Relaxed point defects in CdZnTe2 (I-42d)

Each is one defect in a periodic cell, named by the atoms that it adds and removes. Nearby atoms may have rearranged, and its site needn't be the most stable one. Unless it was free, the lattice is the bulk crystal's, which may come from another functional.

One interstitial Ag atom (AgCd12Te24Zn12, charge -1), loosely relaxed in r2SCAN+rVV10:
49
Lattice="3.1607 -9.4821 -6.2378 3.1607 9.4821 -6.2378 9.4821 -3.1607 6.2378" pbc="T T T"
Cd 6.155 -3.43 -9.629
Zn 9.411 -0.101 -9.317
Te 7.765 -1.6 -7.931
Te 4.749 1.426 -7.829
Te 4.698 -4.931 -7.624
Cd 3.183 -9.419 -6.259
Cd 9.467 -3.163 -6.335
Zn 6.335 -0.075 -6.33
Cd 3.163 -3.131 -6.17
Cd 3.316 3.178 -6.219
Cd 9.436 3.155 -6.224
Zn 6.339 -6.31 -6.139
Te 7.788 -4.689 -4.664
Te 14.052 -4.545 -4.672
Te 11.174 -1.585 -4.743
Te 4.9 -1.531 -4.663
Te 7.71 1.524 -4.742
Te 5.169 4.687 -4.694
Te 4.93 -7.93 -4.638
Cd 9.485 0.013 -3.203
Cd 3.173 -6.314 -3.15
Zn 6.355 -3.107 -3.148
Zn 12.574 -3.083 -3.132
Zn 6.409 3.079 -3.095
Cd 9.459 6.297 -3.148
Cd 9.361 -6.297 -3.001
Cd 3.151 -0.038 -3.044
Te 11.083 1.728 -1.677
Te 11.032 -10.915 -1.598
Te 4.79 -4.575 -1.628
Te 11.072 -4.581 -1.554
Te 7.918 -1.685 -1.566
Te 7.948 4.543 -1.553
Te 7.822 -8.117 -1.519
Te 1.553 -1.778 -1.53
Te 4.721 1.766 -1.544
Zn 9.485 -9.492 -0.009
Zn 3.253 -3.157 -0.036
Zn 9.473 -3.158 -0.023
Cd 6.315 0.028 -0.004
Zn 9.556 3.228 0.052
Ag 10.815 1.337 1.342
Te 10.897 -7.907 1.549
Te 8.028 -4.733 1.513
Te 10.918 -1.68 1.582
Te 4.598 -1.559 1.559
Te 7.904 1.666 1.618
Zn 9.464 -6.311 3.048
Zn 9.464 0.019 3.171

One interstitial Ag atom (AgCd24Te48Zn24, charge +1), relaxed in r2SCAN+rVV10:
97
Lattice="-9.4821 -9.4821 -6.2378 9.4821 -9.4821 -6.2378 6.3214 -6.3214 12.4756" pbc="T T T"
Te 1.759 -17.387 -10.926
Cd -0.08 -15.911 -9.432
Te 1.538 -14.093 -7.863
Te 1.586 -20.377 -7.797
Te -4.737 -14.062 -7.783
Zn 0.022 -18.963 -6.224
Cd -3.162 -15.788 -6.221
Cd 3.173 -15.824 -6.23
Zn -6.307 -12.633 -6.225
Zn -0.034 -12.63 -6.233
Zn 6.37 -12.641 -6.24
Cd -3.163 -9.48 -6.231
Ag 3.165 -12.605 -6.02
Te 4.894 -20.533 -4.669
Te 1.429 -17.368 -4.667
Te -1.415 -14.216 -4.665
Te -4.886 -11.055 -4.666
Te 7.746 -11.051 -4.67
Te -1.428 -7.88 -4.68
Te 4.896 -7.904 -4.671
Te 4.98 -14.272 -4.623
Te 1.339 -10.987 -4.615
Cd 3.154 -18.966 -3.115
Zn -0.001 -15.799 -3.11
Cd -3.158 -12.637 -3.112
Cd 9.488 -12.63 -3.116
Zn -6.313 -9.48 -3.114
Zn 6.32 -9.479 -3.113
Cd -3.164 -6.305 -3.115
Cd 3.169 -6.307 -3.116
Zn 6.409 -15.914 -2.992
Cd 3.158 -12.635 -3.036
Zn -0.091 -9.346 -2.984
Te -1.569 -17.22 -1.551
Te -4.73 -8.049 -1.561
Te -1.565 -4.586 -1.563
Te 4.775 -23.513 -1.527
Te 4.727 -17.25 -1.523
Te 1.573 -14.382 -1.541
Te 7.92 -14.362 -1.532
Te -1.592 -10.903 -1.525
Te 4.75 -10.891 -1.54
Te 7.885 -8.074 -1.526
Te 1.599 -8.02 -1.517
Cd 0.004 -18.952 0.014
Cd 6.332 -18.985 0.019
Zn -3.136 -15.792 0.006
Zn 3.164 -15.795 0.024
Zn 9.511 -15.802 0.007
Cd -6.308 -12.624 -0.011
Cd 0.011 -12.632 0.027
Cd 6.325 -12.633 0.026
Zn -3.171 -9.465 0.025
Zn 3.172 -9.471 0.027
Cd 0.008 -6.286 0.038
Cd 0.013 -0.011 0.001
Te 4.57 -20.542 1.567
Te 1.741 -17.378 1.575
Te 8.056 -17.367 1.55
Te -1.728 -14.214 1.572
Te 4.587 -14.214 1.568
Te 10.904 -14.191 1.555
Te 1.752 -11.056 1.572
Te 8.067 -11.047 1.568
Te -1.716 -7.905 1.572
Te 4.595 -7.89 1.577
Te 1.75 -4.719 1.579
Cd 12.751 -15.674 3.03
Zn 3.153 -18.962 3.136
Zn 9.49 -18.956 3.064
Cd 0.003 -15.798 3.13
Cd 6.318 -15.799 3.116
Zn -3.144 -12.62 3.115
Zn 3.171 -12.637 3.131
Zn 9.482 -12.624 3.13
Cd 0.027 -9.483 3.138
Cd 6.328 -9.473 3.134
Zn 3.173 -6.303 3.127
Te 11.13 -17.494 4.601
Te 4.739 -17.528 4.676
Te 1.591 -14.063 4.681
Te 7.896 -14.061 4.673
Te -1.569 -11.207 4.682
Te 4.755 -11.218 4.689
Te 11.055 -11.207 4.687
Te 1.596 -7.733 4.681
Te 4.755 -4.89 4.691
Cd 9.479 -15.771 6.229
Zn 0.011 -12.639 6.226
Zn 12.623 -12.635 6.24
Cd 3.171 -9.477 6.23
Zn 6.342 -12.627 6.251
Te 1.435 -11.062 7.784
Te 7.755 -11.052 7.808
Te 4.916 -7.904 7.79
Zn 6.338 -9.471 9.362
Te 7.913 -8.058 10.924
